Relaxed structures from a DFT study of La on Al's site in a stack of amorphous Al2O3 between W(110) electrodes with 6.2 more O per nm²

They can include metastable forms and reference structures, such as a clean host or a free molecule. Learned potentials proposed many of the starting structures, and made any amorphous part.

A periodic cell (Al65LaO113W80), relaxed in r2SCAN:
259
Lattice="10.3903 0 0 -0.9665 10.9352 0 0.2203 -0.4904 27.9733" pbc="T T T"
W 0.665 0.271 0.003
W 0.176 5.738 0.015
W 5.212 6.965 0.038
W 5.059 9.611 0.015
W 2.438 10.271 0.002
W 3.169 2.233 0.142
W 0.547 2.861 0.061
W 5.677 4.173 0.084
W 2.681 7.652 0.082
W 6.552 8.012 2.149
W 8.967 10.081 2.142
W 4.622 0.491 2.211
W 1.971 1.185 2.234
W 9.665 1.895 2.184
W 7.047 2.543 2.218
W 4.357 3.245 2.242
W 1.695 3.948 2.193
W 9.428 4.628 2.171
W 6.782 5.274 2.193
W 1.458 6.673 2.199
W 9.215 7.354 2.176
W 1.23 9.4 2.182
W 6.287 10.734 2.154
W 4.119 5.966 2.258
W 3.883 8.703 2.257
W 0.73 0.165 4.427
W 8.472 0.852 4.426
W 0.49 2.907 4.446
W 8.211 3.596 4.441
W 0.238 5.636 4.428
W 7.981 6.316 4.414
W -0.003 8.381 4.419
W 7.737 9.057 4.393
W 5.078 9.732 4.434
W 5.799 1.537 4.458
W 3.147 2.209 4.463
W 5.573 4.265 4.475
W 2.91 4.95 4.465
W 5.329 6.987 4.45
W 2.65 7.692 4.459
W 2.409 10.427 4.468
W 9.195 7.354 6.612
W 6.518 8.034 6.612
W 6.281 10.795 6.622
W 4.594 0.528 6.734
W 1.934 1.188 6.743
W 9.651 1.892 6.664
W 7.018 2.585 6.69
W 4.336 3.255 6.716
W 1.662 3.93 6.68
W 9.428 4.628 6.688
W 6.778 5.295 6.733
W 4.102 5.982 6.721
W 1.451 6.65 6.658
W 3.838 8.736 6.67
W 1.224 9.42 6.71
W 8.943 10.114 6.651
W -0.078 8.325 8.735
W 7.789 9.112 8.73
W 3.094 2.228 8.838
W 5.339 7.195 8.798
W 5.236 9.761 8.765
W 8.424 0.98 8.889
W 5.709 1.595 8.906
W 2.84 4.909 8.904
W 0.135 5.745 8.886
W 7.958 6.455 8.86
W 2.571 7.658 8.92
W 0.695 0.217 9.013
W 0.418 2.844 8.959
W 8.191 3.653 8.962
W 5.546 4.194 8.978
W 2.366 10.299 9.08
O 6.761 0.488 10.223
O 1.805 6.092 10.186
O 9.287 9.468 10.178
O 1.96 3.431 10.303
O 9.897 4.147 10.306
O 6.624 6.441 10.339
O 4.182 1.191 10.406
O 9.981 1.319 10.442
O 4.222 4.856 10.367
O 1.986 -0.132 10.533
O 7.003 3.756 10.533
O 2.604 8.88 10.81
Al 4.321 8.37 10.928
Al 0.765 4.108 11.592
Al 6.852 0.023 11.904
Al 8.741 9.515 11.875
Al 1.166 9.617 11.862
Al 4.242 5.316 12.029
Al 6.794 6.811 12.122
O 4.859 6.989 12.074
O 8.268 7.874 12.063
O 5.121 9.409 12.122
O 8.538 -0.178 12.17
Al 4.007 1.088 12.188
Al 7.245 3.843 12.347
Al 9.771 1.305 12.354
O 0.619 7.991 12.434
O 5.463 4.218 12.535
O 8.324 2.397 12.611
O 0.711 2.647 12.623
O 0.363 5.522 12.577
O 7.943 5.482 12.609
Al 9.397 6.648 12.765
O -0.375 10.403 12.754
O 5.689 0.93 12.924
O 2.309 10.549 12.909
O 3.463 2.569 13.02
O 2.857 5.42 13.095
Al 1.711 6.783 13.117
Al 4.93 8.383 13.581
O 6.421 7.483 13.832
O 3.169 8.113 13.774
Al 1.918 2.547 13.905
Al 4.974 3.29 14.005
O 9.696 1.024 14.23
O 6.829 3.361 14.218
Al 8.245 2.033 14.443
Al 2.34 9.529 14.418
O 9.173 7.147 14.539
Al 0.633 -0.106 14.742
Al 5.618 0.42 14.703
O 5.366 9.679 14.784
O 1.974 1.111 14.912
O 1.462 6.577 14.918
O 4.44 4.68 14.983
O 0.706 9.215 14.977
Al 2.745 5.306 15.056
O 4.665 1.942 15.151
O 1.659 3.811 15.19
Al 7.532 7.368 15.159
O 8.958 3.423 15.402
O 7.058 1.13 15.552
Al 7.449 4.261 15.608
Al 0.18 7.584 15.572
O 3.204 10.515 15.558
O 6.948 5.894 15.869
Al 3.365 1.053 16.14
Al 0.085 3.679 16.185
O 7.392 8.71 16.345
Al 5.246 5.207 16.525
Al 5.757 9.386 16.517
O -0.817 10.619 16.453
O 6.209 3.717 16.733
O 3.362 5.765 16.769
Al 6.189 1.989 16.949
O -0.014 5.249 16.971
O 9.753 7.784 17.175
O 4.569 8.312 17.172
Al 8.78 9.313 17.347
O 0.383 2.53 17.441
O 4.601 1.542 17.535
O 2.323 0.724 17.585
Al 0.506 0.818 17.903
O 5.546 10.378 18.006
O 5.48 5.968 18.112
Al 3.904 6.929 18.054
O 7.424 1.892 18.17
Al 9.334 6.18 18.185
La 1.895 4.553 18.365
O 2.559 8.268 18.502
O 8.373 10.585 18.514
O 8.261 4.679 18.598
Al 4.052 9.423 18.653
Al 3.506 1.141 18.808
Al 7.798 0.364 19.012
O 7.991 7.022 19.185
Al 6.717 5.494 19.277
Al 7.902 3.12 19.421
O 0.346 6.28 19.363
O 3.299 6.037 19.524
Al 1.134 7.941 19.515
O 4.18 -0.207 19.718
O 1.021 0.989 19.763
O 6.166 3.695 19.763
O 0.011 9.191 19.784
O 3.297 2.573 19.862
O 4.742 8.36 19.964
O 8.645 1.699 20.193
O 0.796 3.828 20.155
Al 1.623 2.387 20.612
O 7.249 -0.309 20.671
Al 3.549 7.231 20.772
Al 4.895 3.209 20.929
Al -0.156 5.173 20.928
Al -0.032 10.512 20.867
O 6.531 6.057 21.024
Al 7.948 7.173 20.957
O 1.927 7.848 21.133
O 8.796 4.157 21.233
Al 5.631 9.115 21.328
Al 4.074 0.032 21.511
Al 8.433 0.691 21.587
O 9.524 6.763 21.614
O 3.955 4.526 21.776
O 9.897 -0.275 21.936
O 2.316 0.169 21.943
O 4.859 1.619 21.851
O 7.261 8.516 21.921
O 1.135 5.482 22.147
O 4.099 9.654 22.192
O 1.788 2.693 22.322
O 4.436 7.13 22.296
O 6.163 3.756 22.358
Al 5.428 5.546 22.393
Al 0.797 7.271 22.421
Al 7.905 3.536 22.551
Al 2.382 4.358 22.564
O 7.634 1.762 22.73
O -0.025 8.661 23.205
Al 8.562 9.167 23.16
Al 5.905 2.037 23.289
Al 1.571 1.29 23.491
Al 3.689 8.388 23.52
O 2.217 7.228 23.774
O 5.963 5.845 24.076
O 0.045 2.133 24.249
O 7.611 10.443 24.167
O 5.741 0.498 24.257
O 3.134 1.61 24.348
O 8.087 3.864 24.289
O 2.642 4.529 24.296
O 8.197 7.808 24.386
O 5.34 8.64 24.388
O 2.592 9.646 24.411
O 0.959 -0.106 24.494
O 5.323 3.127 24.657
O -0.063 5.327 24.704
Al 0.84 9.229 24.77
Al 5.979 10.275 24.841
Al 4.123 0.277 24.942
Al 1.628 6 24.946
Al 6.553 7.32 24.924
Al 3.588 3.223 25.041
Al 9.738 3.618 24.953
Al 9.777 0.569 25.134
Al 6.527 4.484 25.226
Al 9.251 6.699 25.399
O 0.438 7.594 25.597
O 7.68 5.853 25.875
O 8.67 1.585 26.187
O 5.138 4.89 26.539
O 6.882 -0.343 26.613
O 2.755 3.019 26.582
O 2.178 5.744 26.632
O 1.057 9.686 26.643
O 8.774 10.194 26.566
O 4.284 0.497 26.679
O 10.188 3.605 26.695
O 6.354 7.926 26.653
W 8.355 2.944 27.844
W 0.245 7.871 27.76
W 8.636 0.367 27.884
W 8.214 5.789 27.912
W 8.117 8.445 27.931
W 5.951 1.026 27.962
W 3.216 4.479 27.958

A periodic cell (Al65LaO113W80), relaxed in r2SCAN:
259
Lattice="10.3903 0 0 -0.9665 10.9352 0 0.2203 -0.4904 27.9733" pbc="T T T"
W 0.673 0.263 0.002
W 0.185 5.734 0.014
W 5.22 6.955 0.042
W 5.065 9.604 0.015
W 2.446 10.261 -0.001
W 3.178 2.228 0.136
W 0.562 2.86 0.054
W 5.683 4.161 0.089
W 2.686 7.641 0.08
W 6.567 7.999 2.149
W 8.982 10.07 2.14
W 4.634 0.481 2.205
W 1.985 1.175 2.23
W 9.678 1.887 2.183
W 7.061 2.531 2.218
W 4.369 3.235 2.241
W 1.707 3.938 2.19
W 9.442 4.617 2.172
W 6.796 5.264 2.196
W 1.471 6.662 2.198
W 9.23 7.343 2.176
W 1.243 9.39 2.178
W 6.3 10.723 2.155
W 4.131 5.955 2.259
W 3.896 8.692 2.256
W 0.748 0.155 4.42
W 8.495 0.839 4.423
W 0.511 2.894 4.445
W 8.232 3.585 4.443
W 0.257 5.623 4.433
W 8.002 6.304 4.419
W 0.018 8.367 4.42
W 7.76 9.046 4.393
W 5.102 9.721 4.428
W 5.819 1.526 4.456
W 3.167 2.198 4.461
W 5.594 4.253 4.475
W 2.929 4.939 4.468
W 5.347 6.979 4.455
W 2.669 7.678 4.459
W 2.431 10.412 4.464
W 9.226 7.343 6.624
W 6.551 8.02 6.614
W 6.308 10.777 6.618
W 4.627 0.506 6.723
W 1.959 1.168 6.734
W 9.675 1.878 6.66
W 7.046 2.572 6.687
W 4.363 3.245 6.718
W 1.689 3.919 6.688
W 9.454 4.616 6.694
W 6.805 5.282 6.734
W 4.129 5.957 6.722
W 1.474 6.633 6.666
W 3.857 8.714 6.679
W 1.236 9.41 6.691
W 8.968 10.1 6.655
W 7.841 9.104 8.746
W 3.138 2.192 8.809
W 5.381 7.178 8.788
W 2.638 7.709 8.845
W -0.012 8.307 8.757
W 5.282 9.752 8.764
W 8.453 0.968 8.887
W 5.754 1.573 8.903
W 0.44 2.821 8.941
W 2.84 4.908 8.946
W 0.186 5.734 8.918
W 7.99 6.444 8.868
W 0.725 0.19 9.022
W 8.22 3.64 8.964
W 5.572 4.171 8.987
W 2.394 10.316 9.078
O 6.816 0.468 10.238
O 2.032 3.309 10.196
O 9.317 9.47 10.217
O 9.919 4.115 10.287
O 6.652 6.463 10.344
O 4.231 1.133 10.383
O 10.008 1.306 10.442
O 4.236 4.788 10.386
O 1.638 5.724 10.445
O 7.037 3.767 10.541
O 2.017 -0.136 10.56
O 2.646 8.863 10.805
Al 4.353 8.346 10.909
Al 0.891 4.336 11.511
Al 6.927 -0.01 11.914
Al 1.241 9.603 11.869
Al 8.787 9.586 11.928
Al 4.247 5.295 12.037
Al 6.8 6.851 12.121
O 4.845 6.972 12.055
O 8.252 7.96 12.128
O 5.199 9.368 12.102
Al 4.096 1.024 12.162
O 8.606 -0.077 12.312
Al 9.861 1.458 12.323
Al 7.289 3.914 12.349
O 0.616 8.029 12.441
O 0.828 2.745 12.494
O 5.51 4.243 12.548
O 8.386 2.476 12.635
O 7.956 5.544 12.584
O 0.304 5.559 12.678
Al 9.379 6.708 12.825
O -0.351 10.502 12.835
O 5.756 0.893 12.909
O 2.361 10.526 12.937
O 3.606 2.527 12.967
O 2.814 5.363 13.054
Al 1.676 6.78 13.152
Al 4.912 8.342 13.559
Al 2.05 2.539 13.74
O 6.384 7.433 13.838
O 3.161 8.073 13.75
Al 5.056 3.307 14.018
O 6.886 3.459 14.269
O 9.93 1.398 14.396
Al 8.202 2.139 14.433
Al 2.34 9.454 14.474
O 9.14 7.159 14.59
Al 0.759 -0.174 14.733
Al 5.641 0.377 14.672
O 5.324 9.627 14.769
O 2.014 1.166 14.905
O 1.488 6.541 14.935
O 4.426 4.668 14.961
Al 2.711 5.229 15.023
O 0.718 9.177 15.026
O 1.655 3.691 15.088
O 4.748 1.935 15.165
Al 7.492 7.367 15.166
O 7.096 1.114 15.473
O 8.979 3.423 15.501
O 3.215 10.513 15.554
Al 0.17 2.707 15.656
Al 7.532 4.316 15.756
Al 0.091 7.238 15.803
O 6.915 5.923 15.94
Al 3.385 1.038 16.156
O 7.311 8.735 16.307
O 10.484 -0.234 16.379
Al 5.197 5.179 16.539
Al 5.649 9.304 16.513
O 6.193 3.72 16.74
Al 6.124 1.987 16.841
O 3.288 5.648 16.765
O -0.199 5.685 16.829
O 4.479 8.218 17.162
Al 8.683 9.415 17.236
O 0.379 2.43 17.347
O 9.654 7.964 17.285
O 4.57 1.534 17.523
O 2.314 0.654 17.587
Al 0.502 0.754 17.953
O 5.475 10.311 17.986
O 7.344 1.856 18.087
La 1.455 4.609 18.054
O 5.384 5.921 18.142
Al 3.779 6.832 18.06
Al 9.176 6.351 18.206
O 9.304 -0.306 18.467
O 2.466 8.249 18.47
O 8.2 4.702 18.57
Al 3.97 9.351 18.651
Al 3.494 1.117 18.808
Al 7.725 0.349 18.959
O 7.838 7.04 19.233
Al 7.803 3.103 19.312
Al 6.637 5.49 19.302
O 0.2 6.324 19.369
O 3.116 5.988 19.496
Al 1.06 7.957 19.516
O 4.148 -0.241 19.717
O 0.985 1.019 19.774
O 6.122 3.681 19.758
O -0.017 9.234 19.833
O 3.304 2.527 19.873
O 4.661 8.303 19.971
O 8.556 1.718 20.129
O 0.764 3.872 20.061
Al 1.613 2.461 20.541
O 7.214 -0.327 20.62
Al 3.462 7.139 20.762
Al 4.834 3.182 20.904
Al -0.187 5.191 20.904
Al -0.057 10.547 20.901
Al 7.875 7.153 21.005
O 6.47 6.028 21.062
O 1.874 7.85 21.132
O 8.803 4.176 21.277
Al 5.576 9.107 21.288
Al 4.043 0.019 21.507
Al 8.386 0.704 21.528
O 9.468 6.778 21.637
O 4.837 1.599 21.85
O 3.92 4.502 21.772
O 9.844 -0.25 21.933
O 7.192 8.52 21.935
O 2.292 0.163 21.972
O 1.101 5.492 22.131
O 4.078 9.648 22.19
O 1.739 2.702 22.275
O 4.347 7.08 22.306
O 6.132 3.739 22.367
Al 5.372 5.515 22.412
Al 0.742 7.282 22.414
Al 7.88 3.528 22.542
Al 2.339 4.358 22.541
O 7.612 1.748 22.708
O -0.074 8.675 23.21
Al 8.514 9.17 23.15
Al 5.883 2.034 23.276
Al 1.553 1.293 23.46
Al 3.651 8.377 23.501
O 2.155 7.243 23.786
O 5.929 5.835 24.09
O 0.031 2.135 24.244
O 7.593 10.43 24.189
O 5.724 0.499 24.258
O 3.111 1.614 24.33
O 8.06 3.842 24.294
O 2.61 4.523 24.279
O 8.155 7.793 24.374
O 5.301 8.631 24.394
O 2.57 9.647 24.403
O 0.953 -0.095 24.499
O 5.299 3.12 24.663
O -0.086 5.326 24.703
Al 0.818 9.229 24.756
Al 5.952 10.267 24.835
Al 4.1 0.28 24.929
Al 9.718 3.613 24.946
Al 1.607 5.986 24.934
Al 6.512 7.321 24.913
Al 3.561 3.218 25.023
Al 9.768 0.567 25.122
Al 6.508 4.472 25.217
Al 9.219 6.694 25.373
O 0.385 7.607 25.606
O 7.677 5.827 25.883
O 8.675 1.578 26.197
O 6.882 -0.352 26.612
O 2.75 3.012 26.578
O 5.138 4.878 26.553
O 2.174 5.742 26.621
O 1.064 9.674 26.646
O 8.784 10.189 26.573
O 4.28 0.49 26.671
O 10.186 3.604 26.693
O 6.351 7.912 26.652
W 0.24 7.862 27.743
W 8.364 2.934 27.848
W 8.642 0.356 27.884
W 3.225 4.473 27.95
W 8.222 5.775 27.907
W 8.114 8.429 27.936
W 5.956 1.013 27.96

A periodic cell (Al66O113W80), relaxed in r2SCAN:
259
Lattice="10.3903 0 0 -0.9665 10.9352 0 0.2203 -0.4904 27.9733" pbc="T T T"
W 0.68 0.279 0
W 0.199 5.746 0.007
W 5.232 6.972 0.039
W 5.075 9.618 0.012
W 3.181 2.245 0.136
W 0.561 2.871 0.057
W 5.694 4.18 0.082
W 2.695 7.665 0.075
W 6.568 8.016 2.147
W 8.982 10.084 2.139
W 4.636 0.494 2.203
W 1.986 1.185 2.229
W 9.681 1.897 2.181
W 7.065 2.543 2.213
W 4.37 3.247 2.237
W 1.71 3.952 2.189
W 9.445 4.631 2.163
W 6.801 5.276 2.189
W 1.475 6.678 2.194
W 9.232 7.356 2.171
W 1.246 9.404 2.177
W 6.306 10.735 2.154
W 4.136 5.971 2.252
W 3.9 8.706 2.253
W 0.744 0.167 4.428
W 8.491 0.849 4.426
W 0.504 2.904 4.439
W 8.231 3.592 4.439
W 0.253 5.638 4.423
W 7.998 6.317 4.41
W 5.347 6.987 4.448
W 0.011 8.383 4.417
W 7.753 9.054 4.395
W 5.095 9.733 4.431
W 5.819 1.532 4.452
W 3.165 2.204 4.455
W 5.594 4.262 4.465
W 2.923 4.949 4.452
W 2.667 7.691 4.456
W 2.427 10.42 4.469
W 1.46 6.65 6.648
W 9.205 7.351 6.615
W 6.525 8.025 6.619
W 6.298 10.787 6.624
W 4.615 0.516 6.726
W 1.951 1.184 6.743
W 9.676 1.896 6.686
W 7.055 2.568 6.684
W 4.357 3.234 6.691
W 1.679 3.921 6.659
W 9.443 4.625 6.684
W 6.791 5.284 6.73
W 4.115 5.982 6.697
W 3.856 8.72 6.685
W 1.234 9.421 6.709
W 8.955 10.115 6.661
W -0.076 8.331 8.746
W 7.791 9.115 8.734
W 3.139 2.226 8.842
W 2.82 4.884 8.83
W 5.253 9.753 8.77
W 8.445 0.982 8.893
W 5.731 1.561 8.905
W 5.6 4.164 8.874
W 0.139 5.721 8.897
W 7.981 6.449 8.862
W 5.329 7.136 8.855
W 2.56 7.682 8.899
W 0.715 0.226 9.023
W 0.481 2.87 8.999
W 8.226 3.701 8.992
W 2.378 10.31 9.097
O 4.414 5.208 10.129
O 1.815 6.086 10.125
O 6.774 0.469 10.238
O 9.279 9.482 10.191
O 2.118 3.455 10.288
O 4.188 1.194 10.439
O 10.003 1.366 10.442
O 10.082 4.204 10.357
O 6.709 6.608 10.375
O 1.983 -0.148 10.549
O 7.007 3.821 10.542
O 2.61 8.884 10.802
Al 4.324 8.395 10.932
Al 1.07 4.291 11.67
Al 6.858 0.01 11.921
Al 4.227 5.328 11.853
Al 1.173 9.58 11.872
Al 8.736 9.599 11.891
Al 6.797 6.88 12.141
O 4.831 6.986 12.085
O 8.245 7.972 12.139
O 5.182 9.366 12.148
O 8.559 -0.067 12.185
Al 4.009 1.108 12.231
Al 9.765 1.488 12.325
Al 7.195 3.92 12.375
O 0.657 7.94 12.433
O 5.358 4.232 12.539
O 0.779 2.716 12.577
O 2.648 5.233 12.562
O 7.912 5.547 12.601
O 8.309 2.509 12.666
O 0.282 5.526 12.678
Al 9.402 6.704 12.725
O -0.34 10.333 12.814
O 5.684 0.89 12.94
O 2.329 10.529 12.896
Al 1.719 6.681 13.132
O 3.46 2.547 13.152
Al 4.887 8.283 13.572
O 3.122 8.037 13.735
O 6.381 7.396 13.875
Al 1.855 2.52 13.951
Al 4.883 3.433 14.109
O 9.779 1.123 14.196
O 6.764 3.514 14.245
Al 2.37 9.507 14.38
Al 8.299 2.085 14.467
O 9.211 7.181 14.5
Al 0.634 -0.126 14.71
Al 5.656 0.376 14.699
O 5.284 9.575 14.793
O 1.981 1.064 14.931
O 1.484 6.49 14.965
O 0.77 9.194 14.996
Al 7.587 7.356 15.109
O 4.254 4.861 15.181
O 4.718 2.004 15.257
O 1.566 3.692 15.308
O 7.069 1.179 15.451
O 8.987 3.486 15.459
Al 0.205 7.603 15.52
O 3.208 10.521 15.525
Al 2.517 5.183 15.576
Al 7.471 4.269 15.653
O 7.134 5.929 15.991
Al 3.323 1.003 16.175
O 7.303 8.631 16.31
Al 0.076 3.551 16.424
Al 5.555 8.942 16.441
O 9.52 10.503 16.398
Al 5.414 5.524 16.535
O 4.697 7.376 16.586
Al 5.984 2.06 16.763
O 6.184 3.813 16.755
O 9.685 7.689 17.09
O 0.15 5.087 17.304
O 2.731 5.528 17.279
Al 8.687 9.224 17.255
O -0.038 2.257 17.492
O 2.241 0.682 17.608
O 4.542 1.422 17.55
Al 0.423 0.67 17.928
O 5.348 9.934 17.92
O 7.163 1.662 18.029
Al 3.791 6.766 18.11
Al 9.305 6.167 18.191
O 5.338 5.807 18.312
O 2.697 8.343 18.354
O 8.274 10.43 18.477
O 8.24 4.598 18.623
Al 1.542 5.293 18.616
Al 3.421 1.157 18.826
Al 7.676 0.194 18.895
Al 3.961 9.479 18.929
Al 7.758 2.932 19.129
O 7.974 6.959 19.185
Al 6.705 5.376 19.347
O 0.384 6.535 19.284
Al 1.236 8.128 19.474
O 2.983 6.09 19.598
O 0.155 9.418 19.662
O 4.094 -0.172 19.818
O 0.977 1.12 19.792
O 6.187 3.597 19.766
O 0.973 4.13 19.84
O 3.359 2.56 19.895
O 8.51 1.626 20.029
O 4.67 8.254 20.018
Al 1.624 2.619 20.411
O 6.203 10.514 20.58
Al 0.945 -0.3 20.869
Al 4.874 3.165 20.902
Al 3.483 7.141 20.885
Al -0.069 5.196 20.977
Al 7.967 7.15 20.958
O 6.598 5.992 21.066
O 1.948 8.012 21.126
Al 5.598 9.014 21.38
Al 8.369 0.655 21.457
O 9.119 4.072 21.477
Al 4.041 0.067 21.608
O 9.581 6.79 21.559
O 4.02 4.552 21.758
O 9.845 -0.284 21.86
O 4.863 1.628 21.894
O 7.265 8.486 21.916
O 2.289 0.202 22.006
O 1.28 5.591 22.068
O 1.735 2.791 22.177
O 4.098 9.663 22.213
O 4.493 7.138 22.328
O 6.236 3.743 22.364
Al 5.494 5.503 22.431
Al 0.83 7.353 22.402
Al 2.436 4.385 22.541
Al 7.984 3.477 22.572
O 7.647 1.706 22.666
O -0.029 8.7 23.194
Al 8.558 9.189 23.153
Al 5.942 2.055 23.291
Al 1.568 1.356 23.426
Al 3.706 8.427 23.562
O 2.242 7.273 23.753
O 5.99 5.84 24.103
O 0.066 2.171 24.217
O 7.63 10.449 24.17
O 5.754 0.52 24.264
O 3.135 1.666 24.297
O 8.092 3.812 24.323
O 2.661 4.561 24.269
O 8.214 7.814 24.372
O 5.365 8.657 24.391
O 2.598 9.692 24.411
O 0.972 -0.059 24.47
O 5.336 3.143 24.652
O -0.042 5.354 24.663
Al 0.841 9.279 24.771
Al 5.998 10.299 24.846
Al 4.121 0.333 24.933
Al 9.767 3.647 24.937
Al 1.639 6.045 24.937
Al 6.58 7.323 24.933
Al 3.605 3.259 25.032
Al 9.799 0.594 25.12
Al 6.561 4.47 25.253
Al 9.277 6.721 25.4
O 0.471 7.612 25.571
O 7.715 5.859 25.87
O 8.691 1.59 26.18
O 5.138 4.894 26.545
O 6.899 -0.333 26.614
O 2.776 3.03 26.567
O 2.204 5.758 26.612
O 1.067 9.709 26.631
O 8.796 10.207 26.559
O 4.292 0.518 26.669
O 10.211 3.619 26.68
O 6.375 7.933 26.65
W 8.37 2.951 27.836
W 0.267 7.878 27.76
W 8.655 0.376 27.876
W 3.233 4.489 27.947
W 8.234 5.797 27.908
W 8.137 8.453 27.926
W 5.968 1.029 27.965
W 2.672 9.79 27.965
